Relaxed structures: Fm-3m Al(100) on P63/mmc NiSb(10-11)

3 cells of Al(100) on 1 of NiSb(10-11), with [001] along [1-210]; the film is strained by +2.7% and −1.6% in the plane and −0.4% along its normal. The learned potential PET-MAD placed the film on the substrate, for up to three pairs of terminations. DFT then relaxed up to 6 Å on each side of the interface, with the rest of the substrate held and the rest of the film rigid, and the same atoms of each slab alone.

The interface (Al18Ni10Sb10), relaxed in r2SCAN+rVV10:
38
Lattice="3.9148 0 0 -1.9574 6.1253 0 0 0 38.4" pbc="T T F"
Sb 1.954 5.315 7.048
Ni 1.955 0.815 7.512
Sb -0.002 2.404 7.505
Ni -0.005 4.741 8.724
Sb 1.956 0.947 9.95
Ni -0.002 2.616 10.13
Sb 1.955 4.325 10.331
Ni -0.001 0.496 11.569
Sb 0 2.809 12.721
Ni 1.957 4.497 12.956
Sb 1.957 0.059 13.191
Ni 1.957 2.372 14.368
Sb 1.946 4.68 15.542
Ni 1.944 0.234 15.777
Sb -0.006 1.932 16.008
Ni -0.005 4.242 17.182
Sb 1.96 0.439 18.382
Ni -0.002 2.14 18.632
Sb 1.952 3.769 18.82
Ni 0.006 0.008 19.992
Al 0.01 2.163 21.162
Al 1.963 0.105 21.417
Al 1.959 4.264 21.52
Al 1.964 2.154 23.283
Al 0.006 0.178 23.439
Al 0.004 4.22 23.389
Al 1.963 0.151 25.422
Al -0.004 2.19 25.379
Al 1.966 4.226 25.398
Al 0.003 0.151 27.441
Al 1.961 2.193 27.441
Al 0.003 4.235 27.441
Al 1.962 0.151 29.445
Al 0.005 2.192 29.445
Al 1.962 4.234 29.445
Al 0.005 0.151 31.47
Al 1.962 2.192 31.47
Al 0.005 4.234 31.47

The strained slab of Fm-3m Al(100) alone (Al18), relaxed in r2SCAN+rVV10:
18
Lattice="3.9148 0 0 -1.9574 6.1253 0 0 0 24" pbc="T T F"
Al 1.968 0.11 6.968
Al 0.01 2.151 6.968
Al 1.968 4.193 6.968
Al 0.01 0.11 8.965
Al 1.967 2.151 8.965
Al 0.01 4.193 8.965
Al 1.967 0.109 10.967
Al 0.01 2.151 10.967
Al 1.967 4.193 10.967
Al 0.009 0.109 13.007
Al 1.966 2.151 13.007
Al 0.009 4.192 13.007
Al 1.968 0.108 15.011
Al 0.01 2.15 15.011
Al 1.968 4.192 15.011
Al 0.011 0.108 17.036
Al 1.968 2.15 17.036
Al 0.011 4.192 17.036

The interface (Al18Ni10Sb10), relaxed in r2SCAN+rVV10:
38
Lattice="3.9148 0 0 -1.9574 6.1253 0 0 0 38.4" pbc="T T F"
Ni 1.956 3.012 6.873
Sb 1.956 5.324 7.588
Ni 1.957 0.762 8.047
Sb -0.002 2.412 8.162
Ni -0.005 4.76 9.343
Sb 1.957 0.933 10.561
Ni 0 2.634 10.748
Sb 1.956 4.324 10.958
Ni 0 0.496 12.156
Sb 0 2.809 13.333
Ni 1.957 4.497 13.568
Sb 1.957 0.059 13.804
Ni 1.962 2.377 14.983
Sb 1.943 4.699 16.131
Ni 1.95 0.26 16.368
Sb 0.004 1.94 16.669
Ni -0.032 4.273 17.782
Sb 2.053 0.444 18.983
Ni 0.067 2.085 19.371
Sb 1.947 3.779 19.367
Al 1.11 1.081 21.529
Al 1.168 5.21 21.619
Al -0.649 3.067 21.655
Al 3.132 1.075 23.547
Al -0.773 5.165 23.543
Al 1.24 3.124 23.558
Al 1.189 1.084 25.522
Al -0.746 3.132 25.532
Al 1.198 5.171 25.527
Al 3.159 1.093 27.533
Al 1.201 3.135 27.533
Al -0.756 5.177 27.533
Al 1.203 1.093 29.538
Al -0.755 3.135 29.538
Al 1.203 5.176 29.538
Al 3.16 1.093 31.562
Al 1.203 3.135 31.562
Al -0.754 5.176 31.562
